Relaxed point defects in Hf2NbMn3 (P63/mmc)

Each is one defect in a periodic cell, named by the atoms that it adds and removes. Nearby atoms may have rearranged, and its site needn't be the most stable one. Unless it was free, the lattice is the bulk crystal's, which may come from another functional.

One Hf vacancy (Hf15Mn24Nb8), relaxed in r2SCAN:
47
Lattice="5.2334 0 8.7246 5.2334 0 -8.7246 -5.2334 8.8211 0" pbc="T T T"
Mn 1.302 5.172 -6.566
Mn 0 7.254 -6.565
Mn 3.878 0.688 -6.504
Mn 2.559 2.834 -6.547
Hf 5.233 2.932 -5.075
Hf 2.609 7.355 -4.951
Nb 2.632 4.4 -4.383
Nb 0 8.812 -4.36
Hf 2.633 1.448 -3.783
Hf 0 5.86 -3.773
Mn 1.308 3.656 -2.264
Mn 5.233 1.55 -2.189
Mn 3.93 3.645 -2.182
Mn 6.537 3.645 -2.182
Mn 2.624 5.953 -2.163
Mn -1.317 8.05 -2.178
Mn 1.317 8.05 -2.178
Mn 3.918 8.087 -2.152
Hf 2.627 1.444 -0.593
Hf 7.84 1.444 -0.593
Hf 0 5.837 -0.558
Hf 5.233 5.866 -0.588
Nb 0 0.03 0.031
Nb -2.593 4.389 0
Nb 2.593 4.389 0
Nb 0 8.814 -0.008
Hf 5.233 2.955 0.557
Hf -2.632 7.35 0.566
Hf 2.632 7.35 0.566
Mn 1.355 0.688 2.22
Mn 3.924 0.748 2.172
Mn 6.543 0.748 2.172
Mn 2.674 2.834 2.178
Mn 3.931 5.172 2.159
Mn -1.335 5.258 2.203
Mn 1.335 5.258 2.203
Mn 0 7.281 2.189
Hf 5.233 2.959 3.748
Hf 2.624 7.355 3.773
Nb 2.601 4.4 4.341
Nb 0 8.82 4.363
Hf 2.6 1.448 4.942
Hf 0 5.848 4.936
Mn 5.233 1.556 6.499
Mn 3.926 3.656 6.461
Mn 2.61 5.953 6.561
Mn 1.316 8.087 6.572

One Nb vacancy (Hf16Mn24Nb7), relaxed in r2SCAN:
47
Lattice="5.2334 0 8.7246 5.2334 0 -8.7246 -5.2334 8.8211 0" pbc="T T T"
Mn 1.302 5.158 -6.556
Mn 3.892 0.777 -6.517
Mn 2.609 2.863 -6.547
Mn 0 7.233 -6.514
Hf 2.627 7.361 -4.952
Hf 5.233 2.957 -4.948
Nb 2.619 4.411 -4.362
Nb 0 8.819 -4.367
Hf 2.627 1.461 -3.773
Hf 0 5.862 -3.766
Mn 5.233 1.555 -2.18
Mn 1.302 3.664 -2.169
Mn 3.944 3.662 -2.181
Mn 6.523 3.662 -2.181
Mn 2.609 5.959 -2.178
Mn 3.892 8.044 -2.207
Mn -1.322 8.066 -2.159
Mn 1.322 8.066 -2.159
Hf 2.639 1.458 -0.595
Hf 7.828 1.458 -0.595
Hf 0 5.862 -0.574
Hf 5.233 5.863 -0.585
Nb 5.233 0 0
Nb -2.617 4.411 0
Nb 2.617 4.411 0
Hf 0 2.958 0.585
Hf 5.233 2.96 0.574
Hf -2.594 7.364 0.595
Hf 2.594 7.364 0.595
Mn 1.342 0.777 2.207
Mn 3.912 0.755 2.16
Mn 6.555 0.755 2.16
Mn 2.624 2.863 2.178
Mn -1.289 5.16 2.181
Mn 1.289 5.16 2.181
Mn 3.931 5.158 2.169
Mn 0 7.267 2.18
Hf 5.233 2.96 3.766
Hf 2.607 7.361 3.773
Nb 5.233 0.003 4.368
Nb 2.615 4.411 4.362
Hf 0 5.865 4.948
Hf 2.607 1.461 4.952
Mn 5.233 1.589 6.514
Mn 2.624 5.959 6.547
Mn 1.342 8.044 6.517
Mn 3.931 3.664 6.555

One Mn vacancy (Hf16Mn23Nb8, net moment 2 μB), relaxed in r2SCAN:
47
Lattice="5.2334 0 8.7246 5.2334 0 -8.7246 -5.2334 8.8211 0" pbc="T T T"
Nb 2.616 4.41 -8.701
Mn 3.926 0.731 -6.55
Mn 2.646 2.862 -6.484
Mn 1.349 5.154 -6.463
Mn 0.028 7.256 -6.534
Hf 5.281 2.946 -5.017
Hf 2.639 7.333 -4.939
Nb 5.234 0.004 -4.362
Nb 2.745 4.348 -4.18
Hf 2.598 1.41 -3.798
Hf 0.029 5.855 -3.778
Mn 5.134 1.655 -2.181
Mn 1.181 3.665 -2.181
Mn 6.401 3.73 -2.181
Mn 2.569 6.057 -2.181
Mn -1.324 8.074 -2.181
Mn 1.3 8.114 -2.181
Mn 3.917 8.076 -2.181
Hf 2.598 1.41 -0.565
Hf 7.845 1.461 -0.567
Hf 0.029 5.855 -0.585
Hf 5.288 5.927 -0.558
Nb 2.745 4.348 -0.183
Nb 0.008 0.012 0.007
Nb 5.234 0.004 0
Hf 0.031 2.968 0.572
Hf 2.639 7.333 0.576
Hf -2.599 7.362 0.612
Hf 5.281 2.946 0.655
Mn 2.646 2.862 2.121
Mn 1.349 5.154 2.1
Mn 3.967 5.15 2.125
Mn 1.337 0.743 2.185
Mn 3.926 0.731 2.188
Mn 6.571 0.743 2.178
Mn -1.266 5.15 2.238
Mn 0.028 7.256 2.172
Hf 2.635 7.362 3.75
Hf 5.264 2.968 3.79
Nb 2.616 4.41 4.338
Nb 5.241 0.012 4.355
Hf 2.612 1.461 4.929
Hf 0.055 5.927 4.921
Mn 5.2 1.56 6.543
Mn 3.87 3.673 6.543
Mn 2.589 5.974 6.543
Mn 1.306 8.081 6.543
